Relaxed structures: amorphous Al0.5Sc0.5O0.91N0.39 on GaN

The learned potential PET-MAD made the insulator by melting and quenching. DFT then relaxed each cell, the stacks only partly.

A periodic stack with two interfaces, and hydrogen caps where the channel is cut (Al28Ga120H18N144O57Sc28), relaxed in r2SCAN:
395
Lattice="9.5674 5.5237 0 -9.5674 5.5237 0 0 0 46.4188" pbc="T T T"
Ga -6.329 5.569 0.009
Ga -4.727 2.814 0.069
Ga -1.553 2.77 0.088
Ga 1.621 2.803 0.076
Ga 6.443 5.538 0.098
Ga -1.532 8.318 0.111
N 3.237 7.367 0.549
N -1.558 4.629 0.628
N 4.792 4.64 0.558
N 1.648 4.654 0.593
N -3.162 1.862 0.689
N 0.035 1.856 0.666
N 3.222 1.894 0.663
N -7.922 4.627 0.66
N -4.724 4.664 0.669
N -3.151 7.398 0.659
N 0.084 7.365 0.659
N -1.523 10.155 0.686
Ga 4.771 4.609 2.549
Ga 3.191 7.355 2.544
Ga -3.189 1.845 2.626
Ga 0.005 1.837 2.608
Ga 3.196 1.846 2.602
Ga -7.969 4.606 2.592
Ga -4.777 4.618 2.601
Ga -1.593 4.612 2.592
Ga 1.607 4.618 2.566
Ga -3.191 7.366 2.6
Ga 0.018 7.363 2.602
Ga -1.579 10.133 2.618
N 0 0 3.237
N -4.784 2.762 3.237
N -1.595 2.762 3.237
N 1.595 2.762 3.237
N 4.784 2.762 3.237
N -6.378 5.524 3.237
N -3.189 5.524 3.237
N 0 5.524 3.237
N 3.189 5.524 3.237
N 6.378 5.524 3.237
N -1.595 8.286 3.237
N 1.595 8.286 3.237
Ga 0 0 5.194
Ga -4.784 2.762 5.194
Ga -1.595 2.762 5.194
Ga 1.595 2.762 5.194
Ga 4.784 2.762 5.194
Ga -6.378 5.524 5.194
Ga -3.189 5.524 5.194
Ga 0 5.524 5.194
Ga 3.189 5.524 5.194
Ga 6.378 5.524 5.194
Ga -1.595 8.286 5.194
Ga 1.595 8.286 5.194
N -3.189 1.841 5.835
N 0 1.841 5.835
N 3.189 1.841 5.835
N -7.973 4.603 5.835
N -4.784 4.603 5.835
N -1.595 4.603 5.835
N 1.595 4.603 5.835
N 4.784 4.603 5.835
N 7.973 4.603 5.835
N -3.189 7.365 5.835
N 0 7.365 5.835
N 3.189 7.365 5.835
Ga -3.189 1.841 7.792
Ga 0 1.841 7.792
Ga 3.189 1.841 7.792
Ga -7.973 4.603 7.792
Ga -4.784 4.603 7.792
Ga -1.595 4.603 7.792
Ga 1.595 4.603 7.792
Ga 4.784 4.603 7.792
Ga 7.973 4.603 7.792
Ga -3.189 7.365 7.792
Ga 0 7.365 7.792
Ga 3.189 7.365 7.792
N 0 0 8.432
N -4.784 2.762 8.432
N -1.595 2.762 8.432
N 1.595 2.762 8.432
N 4.784 2.762 8.432
N -6.378 5.524 8.432
N -3.189 5.524 8.432
N 0 5.524 8.432
N 3.189 5.524 8.432
N 6.378 5.524 8.432
N -1.595 8.286 8.432
N 1.595 8.286 8.432
Ga 0 0 10.389
Ga -4.784 2.762 10.389
Ga -1.595 2.762 10.389
Ga 1.595 2.762 10.389
Ga 4.784 2.762 10.389
Ga -6.378 5.524 10.389
Ga -3.189 5.524 10.389
Ga 0 5.524 10.389
Ga 3.189 5.524 10.389
Ga 6.378 5.524 10.389
Ga -1.595 8.286 10.389
Ga 1.595 8.286 10.389
N -3.189 1.841 11.029
N 0 1.841 11.029
N 3.189 1.841 11.029
N -7.973 4.603 11.029
N -4.784 4.603 11.029
N -1.595 4.603 11.029
N 1.595 4.603 11.029
N 4.784 4.603 11.029
N 7.973 4.603 11.029
N -3.189 7.365 11.029
N 0 7.365 11.029
N 3.189 7.365 11.029
H -3.189 1.841 12.049
H 0 1.841 12.049
H 3.189 1.841 12.049
H -7.973 4.603 12.049
H -1.595 4.603 12.049
H 4.784 4.603 12.049
H -3.189 7.365 12.049
H 0 7.365 12.049
H 3.189 7.365 12.049
H -3.189 1.841 16.009
H 0 1.841 16.009
H 3.189 1.841 16.009
H -7.973 4.603 16.009
H -1.595 4.603 16.009
H 4.784 4.603 16.009
H -3.189 7.365 16.009
H 0 7.365 16.009
H 3.189 7.365 16.009
N -3.189 1.841 17.029
N 0 1.841 17.029
N 3.189 1.841 17.029
N -7.973 4.603 17.029
N -4.784 4.603 17.029
N -1.595 4.603 17.029
N 1.595 4.603 17.029
N 4.784 4.603 17.029
N 7.973 4.603 17.029
N -3.189 7.365 17.029
N 0 7.365 17.029
N 3.189 7.365 17.029
Ga 0 0 17.669
Ga -4.784 2.762 17.669
Ga -1.595 2.762 17.669
Ga 1.595 2.762 17.669
Ga 4.784 2.762 17.669
Ga -6.378 5.524 17.669
Ga -3.189 5.524 17.669
Ga 0 5.524 17.669
Ga 3.189 5.524 17.669
Ga 6.378 5.524 17.669
Ga -1.595 8.286 17.669
Ga 1.595 8.286 17.669
N 0 0 19.626
N -4.784 2.762 19.626
N -1.595 2.762 19.626
N 1.595 2.762 19.626
N 4.784 2.762 19.626
N -6.378 5.524 19.626
N -3.189 5.524 19.626
N 0 5.524 19.626
N 3.189 5.524 19.626
N 6.378 5.524 19.626
N -1.595 8.286 19.626
N 1.595 8.286 19.626
Ga -3.189 1.841 20.266
Ga 0 1.841 20.266
Ga 3.189 1.841 20.266
Ga -7.973 4.603 20.266
Ga -4.784 4.603 20.266
Ga -1.595 4.603 20.266
Ga 1.595 4.603 20.266
Ga 4.784 4.603 20.266
Ga 7.973 4.603 20.266
Ga -3.189 7.365 20.266
Ga 0 7.365 20.266
Ga 3.189 7.365 20.266
N -3.189 1.841 22.223
N 0 1.841 22.223
N 3.189 1.841 22.223
N -7.973 4.603 22.223
N -4.784 4.603 22.223
N -1.595 4.603 22.223
N 1.595 4.603 22.223
N 4.784 4.603 22.223
N 7.973 4.603 22.223
N -3.189 7.365 22.223
N 0 7.365 22.223
N 3.189 7.365 22.223
Ga 0 0 22.863
Ga -4.784 2.762 22.863
Ga -1.595 2.762 22.863
Ga 1.595 2.762 22.863
Ga 4.784 2.762 22.863
Ga -6.378 5.524 22.863
Ga -3.189 5.524 22.863
Ga 0 5.524 22.863
Ga 3.189 5.524 22.863
Ga 6.378 5.524 22.863
Ga -1.595 8.286 22.863
Ga 1.595 8.286 22.863
N 0 0 24.82
N -4.784 2.762 24.82
N -1.595 2.762 24.82
N 1.595 2.762 24.82
N 4.784 2.762 24.82
N -6.378 5.524 24.82
N -3.189 5.524 24.82
N 0 5.524 24.82
N 3.189 5.524 24.82
N 6.378 5.524 24.82
N -1.595 8.286 24.82
N 1.595 8.286 24.82
Ga 1.587 4.6 25.442
Ga -3.193 1.844 25.476
Ga -0.006 1.842 25.478
Ga 3.177 1.837 25.459
Ga -4.789 4.592 25.479
Ga -1.596 4.592 25.458
Ga 4.78 4.608 25.455
Ga 7.965 4.603 25.474
Ga -3.186 7.361 25.459
Ga 0 7.367 25.475
Ga 3.182 7.367 25.482
Ga 1.58 10.116 25.492
N 1.536 4.584 27.34
N -0.041 1.806 27.413
N -1.645 4.554 27.379
N 4.75 4.588 27.395
N 7.914 4.587 27.438
N -6.418 7.318 27.402
N -3.203 7.336 27.415
N 6.322 7.343 27.419
N -0.034 7.372 27.427
N 3.139 7.354 27.443
N -4.833 4.548 27.453
N 1.521 10.076 27.491
Ga -6.435 5.477 28.043
Ga -3.209 5.474 28.02
Ga -0.063 5.488 28.026
Ga 3.111 5.47 28.042
Ga -4.819 8.261 27.951
Ga -1.64 2.73 28.116
Ga 1.543 2.77 28.067
Ga 6.321 5.517 28.059
Ga 9.487 5.518 28.079
Ga 1.552 8.225 28.137
Ga 4.739 8.222 28.102
Ga -1.628 8.272 28.069
O 4.717 2.731 29.819
N 1.6 2.833 29.936
O -6.52 5.349 29.928
N 3.068 5.424 29.907
O -3.271 5.47 29.872
N -0.119 5.562 29.883
N -1.702 2.623 29.985
O 9.319 5.472 29.989
O 6.282 5.598 29.958
O 4.67 7.995 30.041
O -1.651 8.336 29.972
O 1.536 8.029 30.159
Al 1.495 6.143 30.608
Al 3.256 3.568 30.721
Al 4.57 6.178 30.79
Sc 1.576 0.997 30.946
Sc -0.069 3.659 30.861
Sc -4.953 6.374 30.889
Al 7.851 6.448 30.913
Sc -1.669 6.405 30.988
Sc -3.214 3.455 31.134
Sc 6.218 3.632 31.162
Sc -0.135 9.226 31.198
Sc 3.217 8.889 31.371
N 4.586 4.536 31.841
N 3.122 1.969 31.931
O -0.161 1.648 31.965
O -4.806 4.562 31.998
O 1.136 5.094 32.048
O -3.402 7.2 32.049
O -2.044 4.764 32.217
O 7.702 4.808 32.17
O 6.585 7.119 32.198
O 1.592 10.055 32.245
O 3.562 6.976 32.272
O -0.456 7.626 32.339
Al 3.964 5.403 33.269
Sc -3.465 5.662 33.416
Al 6.818 5.891 33.5
Al 2.994 2.469 33.64
Al -0.083 1.767 33.687
Al 1.015 4.784 33.726
O 2.675 4.249 34.032
Al -7.738 4.942 33.988
O -0.275 3.533 34.054
Sc -0.38 7.663 34.288
O -5.969 4.976 34.39
O -1.302 0.778 34.527
N 1.564 1.338 34.5
N 5.316 5.382 34.61
O -5.185 7.751 34.725
O 0.764 6.113 34.825
N -2.011 6.276 34.839
O -3.327 3.947 34.904
N 0.819 9.342 35.083
Al -1.601 4.426 35.166
Al -5.014 3.857 35.413
O 3.604 7.926 35.492
Sc 5.383 3.549 35.933
Sc -6.146 6.416 35.927
Sc -0.611 10.414 36.1
Sc 4.125 6.198 36.204
Sc 0.46 2.417 36.422
Al -2.358 7.055 36.447
N -2.057 8.969 36.53
N -0.44 4.163 36.596
Al 0.452 5.739 36.602
Sc 2.13 8.706 36.871
O -4.068 7.084 37.021
N -5.622 4.613 37.055
O 2.01 6.439 37.122
O 3.987 4.271 37.257
O -0.741 6.864 37.29
O 5.479 6.963 37.442
O -0.67 1.045 37.474
N 2.236 1.777 37.471
Al -0.867 8.468 38.08
N 0.578 9.623 38.05
Al 2.984 3.223 38.39
Sc -4.62 3.149 38.472
Sc -5.121 6.195 38.582
Sc 6.988 6.346 38.575
Sc -8.537 6.088 38.723
O 3.095 8.147 38.861
O 1.686 4.245 39.068
Sc 2.525 6.15 39.086
O -3.885 4.909 39.307
O 6.545 4.642 39.576
O -1.286 7.872 39.683
N 3.982 2.511 39.829
N -3.103 2.297 39.85
O -6.851 5.53 39.904
O 0.369 2.01 40.21
Al 4.987 4.035 40.363
O 3.841 5.414 40.385
Sc 1.862 9.072 40.36
Al 0.741 3.799 40.511
Sc -2.573 4.167 40.504
O -0.692 4.929 40.466
O 1.321 6.938 40.459
Al -0.418 6.699 40.761
Al -6.311 6.79 41.126
Sc -1.799 9.27 41.119
N 0.242 9.968 41.386
Al 0.104 0.782 41.558
Al 6.395 7.217 41.633
O 5.801 3.759 41.929
O 1.465 4.377 42.044
O 2.941 8.437 41.956
Sc 3.086 6.357 42.113
O 1.768 1.268 42.237
O -5.04 6.219 42.17
N 7.941 6.398 42.161
O -3.121 3.433 42.288
N -0.961 7.452 42.318
O 5.033 6.445 42.466
Sc 0.117 9.069 43.438
Sc -6.152 3.846 43.635
Sc 5.169 4.654 43.602
Al 1.474 4.45 43.8
Al -4.663 6.572 43.827
Al -1.368 6.577 43.861
Al -1.529 0.926 43.959
Al 1.704 1.117 43.995
Al -3.016 3.774 43.98
N 3.094 5.324 44.179
N -2.998 5.634 44.39
N 0.119 0.155 44.451
O 0.017 5.439 44.485
N -6.285 5.782 44.539
O -4.59 8.226 44.533
O 1.779 8.588 44.524
O -1.784 2.636 44.633
O 1.502 2.815 44.599
O -4.569 3.169 44.646
O 6.669 5.516 44.674
O -1.228 8.145 44.742
Ga 3.212 5.552 46.121
Ga -9.499 5.531 46.37
Ga 0.043 5.539 46.41
Ga -3.136 5.584 46.373
Ga -4.745 8.305 46.4
Ga 1.645 8.329 46.396

A periodic stack with two interfaces, and hydrogen caps where the channel is cut (Al28Ga120H18N144O57Sc28), relaxed in r2SCAN:
395
Lattice="9.5674 5.5237 0 -9.5674 5.5237 0 0 0 46.38" pbc="T T T"
Ga -6.404 5.63 -0.001
Ga 1.643 8.341 0.004
Ga 4.787 2.844 0.09
Ga 3.197 5.61 0.087
Ga 1.615 2.808 0.322
N -3.157 1.885 0.619
N 0.022 1.854 0.629
N -1.655 4.63 0.583
N 7.962 4.646 0.629
N -7.984 4.681 0.626
N 1.544 4.674 0.552
N -3.193 7.387 0.596
N 0.026 7.384 0.613
N 3.211 1.912 0.726
N -4.848 4.678 0.661
N 4.792 4.674 0.685
N 3.222 7.429 0.7
Ga -1.603 4.609 2.544
Ga 0.004 7.366 2.549
Ga -3.187 1.843 2.562
Ga -0.018 1.828 2.614
Ga -7.976 4.611 2.576
Ga -4.788 4.61 2.591
Ga 1.58 4.641 2.59
Ga 4.795 4.618 2.61
Ga 7.967 4.605 2.569
Ga -3.179 7.362 2.566
Ga 3.195 7.385 2.61
Ga -6.361 7.361 2.661
N 0 0 3.237
N -4.784 2.762 3.237
N -1.595 2.762 3.237
N 1.595 2.762 3.237
N 4.784 2.762 3.237
N -6.378 5.524 3.237
N -3.189 5.524 3.237
N 0 5.524 3.237
N 3.189 5.524 3.237
N 6.378 5.524 3.237
N -1.595 8.286 3.237
N 1.595 8.286 3.237
Ga 0 0 5.194
Ga -4.784 2.762 5.194
Ga -1.595 2.762 5.194
Ga 1.595 2.762 5.194
Ga 4.784 2.762 5.194
Ga -6.378 5.524 5.194
Ga -3.189 5.524 5.194
Ga 0 5.524 5.194
Ga 3.189 5.524 5.194
Ga 6.378 5.524 5.194
Ga -1.595 8.286 5.194
Ga 1.595 8.286 5.194
N -3.189 1.841 5.835
N 0 1.841 5.835
N 3.189 1.841 5.835
N -7.973 4.603 5.835
N -4.784 4.603 5.835
N -1.595 4.603 5.835
N 1.595 4.603 5.835
N 4.784 4.603 5.835
N 7.973 4.603 5.835
N -3.189 7.365 5.835
N 0 7.365 5.835
N 3.189 7.365 5.835
Ga -3.189 1.841 7.792
Ga 0 1.841 7.792
Ga 3.189 1.841 7.792
Ga -7.973 4.603 7.792
Ga -4.784 4.603 7.792
Ga -1.595 4.603 7.792
Ga 1.595 4.603 7.792
Ga 4.784 4.603 7.792
Ga 7.973 4.603 7.792
Ga -3.189 7.365 7.792
Ga 0 7.365 7.792
Ga 3.189 7.365 7.792
N 0 0 8.432
N -4.784 2.762 8.432
N -1.595 2.762 8.432
N 1.595 2.762 8.432
N 4.784 2.762 8.432
N -6.378 5.524 8.432
N -3.189 5.524 8.432
N 0 5.524 8.432
N 3.189 5.524 8.432
N 6.378 5.524 8.432
N -1.595 8.286 8.432
N 1.595 8.286 8.432
Ga 0 0 10.389
Ga -4.784 2.762 10.389
Ga -1.595 2.762 10.389
Ga 1.595 2.762 10.389
Ga 4.784 2.762 10.389
Ga -6.378 5.524 10.389
Ga -3.189 5.524 10.389
Ga 0 5.524 10.389
Ga 3.189 5.524 10.389
Ga 6.378 5.524 10.389
Ga -1.595 8.286 10.389
Ga 1.595 8.286 10.389
N -3.189 1.841 11.029
N 0 1.841 11.029
N 3.189 1.841 11.029
N -7.973 4.603 11.029
N -4.784 4.603 11.029
N -1.595 4.603 11.029
N 1.595 4.603 11.029
N 4.784 4.603 11.029
N 7.973 4.603 11.029
N -3.189 7.365 11.029
N 0 7.365 11.029
N 3.189 7.365 11.029
H -3.189 1.841 12.049
H 0 1.841 12.049
H 3.189 1.841 12.049
H -7.973 4.603 12.049
H -1.595 4.603 12.049
H 4.784 4.603 12.049
H -3.189 7.365 12.049
H 0 7.365 12.049
H 3.189 7.365 12.049
H -3.189 1.841 16.009
H 0 1.841 16.009
H 3.189 1.841 16.009
H -7.973 4.603 16.009
H -1.595 4.603 16.009
H 4.784 4.603 16.009
H -3.189 7.365 16.009
H 0 7.365 16.009
H 3.189 7.365 16.009
N -3.189 1.841 17.029
N 0 1.841 17.029
N 3.189 1.841 17.029
N -7.973 4.603 17.029
N -4.784 4.603 17.029
N -1.595 4.603 17.029
N 1.595 4.603 17.029
N 4.784 4.603 17.029
N 7.973 4.603 17.029
N -3.189 7.365 17.029
N 0 7.365 17.029
N 3.189 7.365 17.029
Ga 0 0 17.669
Ga -4.784 2.762 17.669
Ga -1.595 2.762 17.669
Ga 1.595 2.762 17.669
Ga 4.784 2.762 17.669
Ga -6.378 5.524 17.669
Ga -3.189 5.524 17.669
Ga 0 5.524 17.669
Ga 3.189 5.524 17.669
Ga 6.378 5.524 17.669
Ga -1.595 8.286 17.669
Ga 1.595 8.286 17.669
N 0 0 19.626
N -4.784 2.762 19.626
N -1.595 2.762 19.626
N 1.595 2.762 19.626
N 4.784 2.762 19.626
N -6.378 5.524 19.626
N -3.189 5.524 19.626
N 0 5.524 19.626
N 3.189 5.524 19.626
N 6.378 5.524 19.626
N -1.595 8.286 19.626
N 1.595 8.286 19.626
Ga -3.189 1.841 20.266
Ga 0 1.841 20.266
Ga 3.189 1.841 20.266
Ga -7.973 4.603 20.266
Ga -4.784 4.603 20.266
Ga -1.595 4.603 20.266
Ga 1.595 4.603 20.266
Ga 4.784 4.603 20.266
Ga 7.973 4.603 20.266
Ga -3.189 7.365 20.266
Ga 0 7.365 20.266
Ga 3.189 7.365 20.266
N -3.189 1.841 22.223
N 0 1.841 22.223
N 3.189 1.841 22.223
N -7.973 4.603 22.223
N -4.784 4.603 22.223
N -1.595 4.603 22.223
N 1.595 4.603 22.223
N 4.784 4.603 22.223
N 7.973 4.603 22.223
N -3.189 7.365 22.223
N 0 7.365 22.223
N 3.189 7.365 22.223
Ga 0 0 22.863
Ga -4.784 2.762 22.863
Ga -1.595 2.762 22.863
Ga 1.595 2.762 22.863
Ga 4.784 2.762 22.863
Ga -6.378 5.524 22.863
Ga -3.189 5.524 22.863
Ga 0 5.524 22.863
Ga 3.189 5.524 22.863
Ga 6.378 5.524 22.863
Ga -1.595 8.286 22.863
Ga 1.595 8.286 22.863
N 0 0 24.82
N -4.784 2.762 24.82
N -1.595 2.762 24.82
N 1.595 2.762 24.82
N 4.784 2.762 24.82
N -6.378 5.524 24.82
N -3.189 5.524 24.82
N 0 5.524 24.82
N 3.189 5.524 24.82
N 6.378 5.524 24.82
N -1.595 8.286 24.82
N 1.595 8.286 24.82
Ga 4.789 4.587 25.43
Ga -1.599 10.11 25.441
Ga -3.19 1.845 25.489
Ga -0.005 1.848 25.466
Ga -4.778 4.604 25.467
Ga -1.585 4.613 25.494
Ga 1.581 4.588 25.477
Ga -6.378 7.362 25.466
Ga -3.188 7.359 25.462
Ga 0.001 7.354 25.481
Ga 3.187 7.37 25.469
Ga 1.599 10.118 25.47
N -0.025 1.812 27.432
N 1.597 4.499 27.44
N 4.805 4.525 27.351
N -4.772 4.576 27.405
N -1.554 4.61 27.437
N -6.381 7.311 27.42
N -3.185 7.317 27.394
N 0.016 7.312 27.421
N 3.176 7.329 27.431
N -1.604 10.05 27.378
N 1.593 10.089 27.445
N 6.371 7.335 27.478
Ga 3.205 5.453 27.919
Ga -0.04 11 27.947
Ga 6.373 5.462 27.975
Ga 1.592 2.651 28.081
Ga -1.603 2.776 28.111
Ga -6.357 5.471 28.055
Ga -3.171 5.487 28.06
Ga -4.769 8.206 28.064
Ga -1.592 8.191 28.072
Ga 1.576 8.235 28.093
Ga 4.758 8.267 28.105
Ga 0.065 5.488 28.203
O 3.512 5.232 29.714
O 6.368 5.04 29.823
O 9.169 5.477 29.805
O -4.956 3.058 29.902
O -1.589 3.103 29.911
O -6.46 5.545 29.929
O -3.207 5.599 29.921
O 1.593 2.167 30.019
N -4.773 8.09 30.005
N -1.591 8.132 30.013
O 1.465 8.244 29.977
N 0.454 5.636 30.073
Al 4.852 4.377 30.494
Al -1.675 9.943 30.505
Al -6.26 7.159 30.701
Al -3.173 7.206 30.698
Al 0.013 7.35 30.686
Al 0.667 0.798 30.906
Sc 2.997 9.277 31.038
Sc -3.352 3.833 31.064
Sc -0.117 3.891 31.072
Sc 2.351 5.708 31.227
O -3.088 1.948 31.995
O -8.3 5.085 32.008
O -0.038 1.855 32.169
N 4.501 4.714 32.229
O -1.632 10 32.222
O -5.064 4.152 32.273
O 3.078 7.246 32.278
O 1.686 4.219 32.466
N -1.501 4.259 32.528
N -3.202 7.143 32.539
N -6.403 7.221 32.543
N 0.154 7.339 32.57
Al -1.618 2.439 32.778
Sc 5.051 6.618 33.008
Al 3.364 3.513 33.112
Sc -0.003 9.494 33.33
Al -1.545 6.861 33.387
Sc 6.322 3.761 33.492
Al -4.783 6.781 33.6
Al 1.8 7.353 33.576
Sc 1.354 1.27 33.681
Al -5.609 3.871 33.946
O 2.181 9.041 33.984
Sc 0.45 4.65 34.205
N 4.606 2.975 34.422
O 6.363 5.653 34.376
O -0.089 0.075 34.517
O -1.671 2.346 34.51
O -1.626 8.373 34.453
O 4.917 8.006 34.568
N -4.748 5.275 34.78
N 1.737 6.017 34.753
O -1.512 5.756 34.865
O 1.331 2.898 34.962
Sc -2.714 4.106 34.993
Al 7.93 6.185 35.104
Al 4.599 3.565 36.151
Sc 5.457 6.831 36.268
Al 2.401 5.939 36.439
Sc -2.187 7.324 36.352
N 4.173 5.326 36.624
Al 1.703 3.038 36.774
Sc -5.432 5.035 36.763
O -3.292 8.894 36.783
O -1.85 3.637 36.858
N 7.47 6.218 36.852
O -7.474 4.831 37.02
N 3.427 2.576 37.211
O 2.589 7.531 37.22
O -0.751 8.303 37.291
N 1.464 4.721 37.547
O 0.571 1.879 37.577
N -4.41 3.28 37.572
Al -1.256 2.08 37.709
N -3.803 6.12 37.676
Sc -1.903 9.887 37.861
Sc 1.127 8.673 38.018
Al -2.978 4.475 38.056
Al -8.1 5.972 38.204
Al -5.172 7.217 38.515
Al 3.856 7.902 38.464
Sc 3.499 4.549 38.656
O -6.568 6.187 39.2
O -1.715 4.583 39.32
Sc 0.384 5.057 39.292
N 0.427 10.33 39.269
O -1.532 1.759 39.436
O 4.031 6.412 39.373
O 4.686 3.061 39.618
O 0.581 7.065 39.565
O 2.795 8.735 39.615
O -2.195 9.456 39.772
O 2.209 4.715 40.26
Sc -7.298 4.873 40.641
Sc 8.582 5.688 40.666
Sc -0.562 8.295 40.703
Sc 2.598 6.961 40.841
Sc -1.88 3.254 40.869
Sc 5.739 3.526 41.203
N -0.044 3.73 41.649
O -8.71 5.945 41.872
O 1.008 8.755 41.912
Al 2.347 4.257 41.97
O -1.076 6.728 41.954
O -1.661 1.511 42.074
O -1.795 9.744 42.083
O 4.216 4.492 42.233
O 3.83 7.398 42.23
O -3.221 3.81 42.311
O -6.036 4.929 42.41
O 1.534 5.839 42.494
O -4.235 7.477 42.468
Al -0.169 5.227 42.627
Sc 0.168 2.084 42.907
O 2.297 2.722 42.888
Al -4.557 4.392 43.32
Sc -2.966 2.043 43.544
Sc -7.831 4.796 43.479
Sc -2.482 6.841 43.491
Al -5.786 7.412 43.499
Sc 0.356 7.579 43.587
Al 7.893 4.585 43.811
Al 4.693 4.759 43.926
Al 3.428 7.511 43.901
N -0.565 5.755 44.329
N 6.348 5.488 44.365
N -1.503 8.394 44.445
O -0.119 10.942 44.423
O -1.288 2.564 44.508
N -4.67 2.938 44.498
O -3.787 5.639 44.478
N 1.929 8.452 44.522
O 3.473 5.839 44.636
O -6.667 6.183 44.592
O 4.425 3.126 44.664
Ga -0.127 5.58 46.14
Ga -1.56 2.797 46.322
Ga -3.28 5.533 46.315
Ga 9.544 5.534 46.326
Ga 6.377 5.578 46.306
Ga -1.565 8.315 46.32
Ga -4.76 2.847 46.361
